Relaxed point defects in C3Al2Sc2 (R-3m)

Each is one defect in a periodic cell, named by the atoms that it adds and removes. Nearby atoms may have rearranged, and its site needn't be the most stable one. Unless it was free, the lattice is the bulk crystal's, which may come from another functional.

Sc in place of one C atom (Al18C26Sc19, charge +4, atomic moments summing to 0.5 μB), loosely relaxed in r2SCAN:
63
Lattice="-1.6879 4.8727 -8.5479 -3.3759 3.8981 8.5479 5.0638 8.7708 0" pbc="T T T"
C -1.683 4.877 -8.538
C -0.017 5.836 -5.556
C 1.68 8.771 -5.607
C 3.374 11.696 -5.563
Al -1.702 4.866 -5.251
Al -0.016 7.816 -5.159
Al 1.683 10.724 -5.15
Al 0.051 5.87 -3.457
Al -1.702 8.825 -3.495
Al -0.028 11.68 -3.494
Al 1.699 8.768 -3.435
Al 3.398 11.663 -3.4
Al 1.668 14.647 -3.393
C -3.359 7.838 -2.978
C -0.026 7.821 -2.969
C -1.669 10.729 -2.973
C 1.662 10.734 -2.962
C -0.005 13.614 -2.964
Sc 0.37 3.682 -1.267
Sc 1.676 6.818 -1.271
Sc -1.698 7.246 -1.27
Sc -0.006 9.749 -1.259
Sc 3.363 9.748 -1.256
Sc 1.323 12.463 -1.269
Sc -1.688 12.661 -1.258
Sc -0.008 15.584 -1.254
Sc -1.677 4.875 -1.199
Sc -3.38 9.744 -1.243
C -1.694 2.973 -0.088
C -3.336 5.815 -0.086
C -0.04 5.82 -0.098
C -1.697 8.837 0.041
C 1.681 8.773 -0.013
C -3.322 11.651 0.043
C -0.046 11.667 0.043
Sc -0.004 1.951 1.232
Sc 1.721 4.89 1.235
Sc -3.377 7.787 1.232
Sc 0.031 7.812 1.232
Sc 3.364 7.789 1.211
Sc -1.673 10.724 1.305
Sc 1.695 10.711 1.251
Sc -0.006 13.651 1.254
Sc -1.691 4.869 1.425
C -0.027 3.903 2.914
C -1.696 6.796 2.911
C 1.681 6.819 2.907
C -0.006 9.739 2.937
C 1.679 12.662 2.916
C 3.373 9.741 2.984
Al -1.7 2.912 3.432
Al -3.387 5.84 3.43
Al 0.02 5.858 3.359
Al -1.677 8.745 3.39
Al 1.687 8.764 3.4
Al 0.006 11.696 3.414
Al -1.647 6.784 5.055
Al 0.002 9.752 5.113
Al 1.689 12.669 5.14
C -3.328 5.838 5.568
C -1.673 8.735 5.574
C 0.009 11.697 5.581
C -0.001 9.733 8.536

Sc in place of one C atom (Al18C26Sc19, charge +6, atomic moments summing to 0.4 μB), loosely relaxed in r2SCAN:
63
Lattice="-1.6879 4.8727 -8.5479 -3.3759 3.8981 8.5479 5.0638 8.7708 0" pbc="T T T"
C 0.005 7.797 -8.537
C 0.021 5.865 -5.649
C 1.708 8.765 -5.591
C 3.362 11.71 -5.611
Al -1.623 4.911 -5.203
Al 0.044 7.81 -5.119
Al 1.709 10.647 -5.056
Al 0.002 5.853 -3.453
Al 3.403 11.802 -3.505
Al 1.794 14.592 -3.505
Al 1.707 8.748 -3.36
Al -1.65 8.758 -3.41
Al 0.013 11.704 -3.389
C 1.723 10.756 -2.969
C 0.045 13.658 -2.968
C -1.637 4.904 -2.95
C -3.347 7.784 -2.914
C 0.028 7.79 -2.935
C -1.679 10.729 -2.921
Sc 3.221 10.229 -1.427
Sc 0.337 15.222 -1.434
Sc 0.021 3.926 -1.253
Sc 1.465 6.698 -1.277
Sc -1.657 6.833 -1.253
Sc -3.212 9.845 -1.325
Sc -0.003 9.773 -1.223
Sc -1.668 12.658 -1.225
Sc 1.719 12.694 -1.209
Sc 3.663 7.966 -0.749
C -1.654 2.979 0.029
C -3.315 5.857 0.025
C 0.023 5.865 0.045
C -1.688 8.78 0.011
C 1.847 8.797 -0.044
C 0.032 11.714 -0.005
Sc 0.038 2.127 1.308
Sc -1.662 4.891 1.297
Sc 1.694 4.862 1.271
Sc -3.205 7.749 1.303
Sc -0.009 7.81 1.268
Sc -1.658 10.742 1.282
Sc 1.72 10.742 1.274
Sc 0.034 13.666 1.271
Sc 3.203 7.698 1.691
C 3.382 9.732 2.936
C 0.017 3.894 2.955
C -1.687 6.845 2.955
C 1.698 6.83 2.989
C 0.001 9.772 2.957
C 1.7 12.681 2.962
Al -1.694 2.944 3.426
Al -3.365 5.839 3.426
Al -0.001 5.85 3.434
Al -1.659 8.807 3.428
Al 0.028 11.714 3.427
Al 1.632 8.829 3.491
Al -1.684 6.866 5.138
Al -0.014 9.777 5.186
Al 1.721 12.692 5.167
C -3.374 5.883 5.632
C -1.682 8.801 5.614
C 0.046 11.721 5.607
C 0.097 9.876 8.507

One C vacancy (Al50C74Sc50, charge +3, atomic moments summing to 0.4 μB), relaxed in r2SCAN:
174
Lattice="-8.4397 -4.8727 8.5479 0 9.7453 8.5479 -8.4397 4.8727 -8.5479" pbc="T T T"
Al -8.44 4.874 -5.148
Al -11.814 2.925 -3.404
Al -8.439 2.931 -3.403
Al -5.065 2.926 -3.404
Al -10.121 5.844 -3.403
Al -6.757 5.844 -3.402
Al -8.439 8.769 -3.404
C -10.128 1.943 -2.964
C -6.751 1.943 -2.964
C -11.821 4.877 -2.966
C -8.439 4.874 -2.964
C -5.057 4.877 -2.965
C -10.132 7.801 -2.965
C -6.745 7.801 -2.965
C -13.515 1.942 -2.948
C -3.363 1.942 -2.948
C -8.439 10.736 -2.95
Sc -15.045 1.057 -1.323
Sc -1.834 1.057 -1.323
Sc -8.44 12.498 -1.317
Sc -11.783 0.977 -1.235
Sc -8.44 0.973 -1.233
Sc -5.096 0.977 -1.236
Sc -13.483 3.921 -1.233
Sc -10.124 3.897 -1.223
Sc -6.756 3.897 -1.223
Sc -3.395 3.921 -1.232
Sc -11.815 6.818 -1.232
Sc -8.44 6.814 -1.224
Sc -5.064 6.819 -1.231
Sc -10.139 9.712 -1.233
Sc -6.739 9.713 -1.232
C -13.555 0 0
C -10.139 0 0
C -6.74 0 0
C -3.324 0 0
C -11.821 2.921 -0.007
C -8.44 2.921 -0.005
C -5.058 2.922 -0.008
C -10.13 5.848 -0.005
C -6.749 5.849 -0.005
C -3.371 5.839 0
C -8.44 8.776 -0.007
C -5.069 8.779 0
C -10.102 11.736 0.001
C -6.777 11.736 0.001
Sc -13.507 1.95 1.243
Sc -10.125 1.959 1.239
Sc -6.754 1.959 1.24
Sc -3.372 1.95 1.243
Sc -11.808 4.875 1.24
Sc -8.44 4.876 1.24
Sc -5.071 4.875 1.24
Sc -10.123 7.792 1.24
Sc -6.756 7.793 1.24
Sc -8.44 10.726 1.245
C -15.194 0.972 2.93
C -1.687 0.972 2.93
C -8.44 12.671 2.929
C -11.811 0.98 2.954
C -8.44 0.981 2.952
C -5.069 0.98 2.954
C -13.497 3.898 2.955
C -10.126 3.899 2.952
C -6.754 3.899 2.953
C -3.383 3.898 2.955
C -11.81 6.817 2.952
C -8.44 6.818 2.952
C -5.07 6.817 2.952
C -10.125 9.737 2.955
C -6.755 9.737 2.955
Al -13.487 0.019 3.43
Al -10.123 0.016 3.41
Al -6.756 0.016 3.409
Al -3.393 0.018 3.43
Al -15.169 2.93 3.43
Al -11.809 2.928 3.412
Al -8.44 2.928 3.412
Al -5.071 2.928 3.412
Al -1.711 2.93 3.43
Al -13.489 5.844 3.41
Al -10.125 5.845 3.413
Al -6.755 5.845 3.413
Al -3.391 5.844 3.409
Al -11.805 8.759 3.409
Al -8.44 8.762 3.412
Al -5.075 8.759 3.409
Al -10.122 11.67 3.43
Al -6.758 11.67 3.43
Al -10.121 -1.925 5.117
Al -6.757 -1.925 5.117
Al -11.804 0.986 5.138
Al -8.439 0.983 5.135
Al -5.074 0.986 5.138
Al -13.488 3.902 5.138
Al -10.124 3.9 5.135
Al -6.755 3.9 5.135
Al -3.39 3.902 5.138
Al -15.168 6.815 5.118
Al -11.808 6.817 5.136
Al -8.439 6.817 5.136
Al -5.07 6.817 5.135
Al -1.71 6.815 5.118
Al -13.486 9.727 5.118
Al -10.123 9.729 5.138
Al -6.756 9.729 5.138
Al -3.392 9.727 5.117
C -8.439 -2.926 5.618
C -10.124 0.008 5.592
C -6.754 0.008 5.592
C -11.809 2.928 5.595
C -8.439 2.928 5.595
C -5.069 2.928 5.595
C -13.496 5.847 5.593
C -10.125 5.847 5.595
C -6.753 5.847 5.595
C -3.382 5.847 5.593
C -15.192 8.774 5.617
C -11.81 8.765 5.593
C -8.439 8.765 5.595
C -5.068 8.766 5.593
C -1.685 8.773 5.617
Sc -8.439 -0.981 7.303
Sc -10.123 1.953 7.307
Sc -6.756 1.953 7.307
Sc -11.808 4.87 7.308
Sc -8.439 4.869 7.308
Sc -5.071 4.87 7.308
Sc -13.507 7.795 7.305
Sc -10.124 7.786 7.308
Sc -6.754 7.786 7.308
Sc -3.372 7.795 7.305
C -10.102 -1.991 8.546
C -6.777 -1.99 8.546
C -5.069 0.966 8.548
C -3.371 3.906 8.548
C -8.439 0.969 8.555
C -10.13 3.897 8.552
C -6.749 3.897 8.552
C -11.821 6.824 8.555
C -8.439 6.824 8.553
C -5.058 6.824 8.555
Sc -10.14 0.032 9.78
Sc -6.74 0.033 9.78
Sc -11.815 2.927 9.779
Sc -8.439 2.932 9.771
Sc -5.064 2.927 9.78
Sc -13.484 5.825 9.78
Sc -10.123 5.848 9.771
Sc -6.755 5.848 9.771
Sc -3.396 5.824 9.78
Sc -11.783 8.768 9.783
Sc -8.439 8.773 9.781
Sc -5.096 8.769 9.783
Sc -8.439 -2.753 9.865
Sc -15.045 8.689 9.87
Sc -1.834 8.688 9.871
C -8.44 -0.99 11.497
C -10.133 1.944 11.513
C -6.747 1.944 11.513
C -11.822 4.868 11.513
C -8.44 4.871 11.512
C -5.058 4.869 11.513
C -13.516 7.804 11.496
C -10.129 7.803 11.512
C -6.751 7.803 11.512
C -3.364 7.804 11.496
Al -10.122 3.902 11.95
Al -8.44 0.976 11.952
Al -6.758 3.902 11.951
Al -11.814 6.82 11.952
Al -8.44 6.814 11.95
Al -5.065 6.82 11.951
Al -8.439 4.871 13.696

One C vacancy (Al50C74Sc50, charge +2), relaxed in r2SCAN:
174
Lattice="-8.4397 -4.8727 8.5479 0 9.7453 8.5479 -8.4397 4.8727 -8.5479" pbc="T T T"
Al -8.44 4.873 -5.16
Al -11.815 2.924 -3.407
Al -8.439 2.93 -3.41
Al -5.063 2.925 -3.408
Al -10.122 5.844 -3.41
Al -6.757 5.844 -3.409
Al -8.439 8.771 -3.408
C -13.513 1.944 -2.95
C -10.128 1.945 -2.962
C -6.75 1.945 -2.962
C -3.365 1.944 -2.951
C -11.819 4.876 -2.963
C -8.439 4.874 -2.963
C -5.059 4.876 -2.962
C -10.13 7.8 -2.963
C -6.748 7.8 -2.963
C -8.439 10.734 -2.951
Sc -15.089 1.032 -1.291
Sc -1.79 1.031 -1.291
Sc -8.44 12.549 -1.287
Sc -11.793 0.977 -1.236
Sc -8.44 0.973 -1.234
Sc -5.086 0.977 -1.236
Sc -13.49 3.913 -1.234
Sc -10.125 3.897 -1.228
Sc -6.755 3.897 -1.228
Sc -3.39 3.912 -1.234
Sc -11.815 6.818 -1.233
Sc -8.44 6.815 -1.228
Sc -5.065 6.818 -1.233
Sc -10.135 9.722 -1.234
Sc -6.745 9.723 -1.233
C -13.545 0 0
C -10.137 0 0
C -6.742 0.001 -0.001
C -3.334 0 0
C -11.821 2.922 -0.004
C -8.44 2.922 -0.004
C -5.059 2.922 -0.004
C -1.668 2.891 0
C -10.13 5.849 -0.004
C -6.749 5.849 -0.003
C -3.371 5.84 -0.001
C -8.44 8.776 -0.004
C -5.068 8.778 0.001
C -6.771 11.727 0
Sc -13.507 1.951 1.243
Sc -10.126 1.957 1.237
Sc -6.753 1.957 1.237
Sc -3.373 1.952 1.243
Sc -11.81 4.875 1.238
Sc -8.44 4.876 1.236
Sc -5.069 4.875 1.238
Sc -10.124 7.795 1.238
Sc -6.755 7.796 1.238
Sc -8.439 10.726 1.245
C -15.19 0.975 2.941
C -1.691 0.974 2.941
C -8.44 12.665 2.941
C -11.813 0.978 2.956
C -8.44 0.979 2.954
C -5.068 0.978 2.956
C -13.499 3.898 2.956
C -10.127 3.898 2.954
C -6.754 3.899 2.954
C -3.381 3.898 2.956
C -11.812 6.818 2.955
C -8.44 6.819 2.954
C -5.068 6.818 2.955
C -10.126 9.739 2.956
C -6.754 9.74 2.956
Al -13.492 0.013 3.425
Al -10.125 0.011 3.41
Al -6.755 0.011 3.41
Al -3.388 0.013 3.424
Al -15.176 2.928 3.424
Al -11.811 2.927 3.412
Al -8.44 2.928 3.411
Al -5.069 2.928 3.412
Al -1.704 2.928 3.424
Al -13.494 5.845 3.41
Al -10.125 5.846 3.412
Al -6.755 5.846 3.412
Al -3.386 5.845 3.41
Al -11.809 8.763 3.41
Al -8.44 8.765 3.412
Al -5.071 8.763 3.41
Al -10.124 11.678 3.425
Al -6.756 11.678 3.425
Al -10.123 -1.933 5.123
Al -6.755 -1.932 5.123
Al -11.808 0.983 5.138
Al -8.439 0.981 5.135
Al -5.071 0.983 5.138
Al -13.493 3.901 5.138
Al -10.125 3.9 5.136
Al -6.754 3.9 5.136
Al -3.385 3.901 5.137
Al -15.175 6.818 5.124
Al -11.81 6.818 5.136
Al -8.439 6.818 5.136
Al -5.068 6.819 5.135
Al -1.703 6.818 5.123
Al -13.491 9.733 5.123
Al -10.124 9.734 5.138
Al -6.754 9.735 5.138
Al -3.387 9.733 5.123
C -8.439 -2.919 5.606
C -10.125 0.006 5.591
C -6.753 0.006 5.592
C -11.811 2.927 5.593
C -8.439 2.927 5.593
C -5.067 2.928 5.593
C -13.498 5.848 5.592
C -10.125 5.847 5.593
C -6.753 5.847 5.594
C -3.38 5.847 5.592
C -15.188 8.772 5.607
C -11.812 8.767 5.592
C -8.439 8.767 5.593
C -5.067 8.768 5.592
C -1.69 8.771 5.607
Sc -8.44 -0.98 7.303
Sc -10.124 1.95 7.31
Sc -6.755 1.951 7.31
Sc -11.811 4.87 7.31
Sc -8.44 4.87 7.312
Sc -5.069 4.87 7.31
Sc -13.507 7.794 7.304
Sc -10.126 7.788 7.31
Sc -6.753 7.788 7.31
Sc -3.372 7.795 7.304
C -6.771 -1.981 8.547
C -5.068 0.968 8.548
C -3.371 3.905 8.548
C -1.669 6.854 8.548
C -8.44 0.97 8.552
C -10.13 3.897 8.551
C -6.749 3.897 8.551
C -11.82 6.824 8.552
C -8.439 6.824 8.552
C -5.059 6.824 8.552
Sc -8.439 -2.803 9.834
Sc -10.135 0.023 9.781
Sc -6.744 0.024 9.782
Sc -11.815 2.927 9.78
Sc -8.439 2.931 9.776
Sc -5.065 2.928 9.781
Sc -13.49 5.834 9.781
Sc -10.124 5.848 9.776
Sc -6.754 5.849 9.776
Sc -3.39 5.833 9.781
Sc -15.089 8.714 9.838
Sc -1.79 8.714 9.839
Sc -11.794 8.769 9.784
Sc -8.439 8.773 9.782
Sc -5.086 8.769 9.783
C -8.44 -0.988 11.499
C -10.132 1.945 11.51
C -6.749 1.945 11.511
C -11.82 4.87 11.51
C -8.44 4.872 11.51
C -5.06 4.87 11.511
C -13.515 7.802 11.499
C -10.129 7.8 11.509
C -6.751 7.801 11.51
C -3.366 7.802 11.498
Al -8.44 0.975 11.955
Al -10.122 3.902 11.957
Al -6.758 3.902 11.958
Al -11.816 6.821 11.955
Al -8.44 6.815 11.957
Al -5.064 6.821 11.955
Al -8.439 4.872 13.708
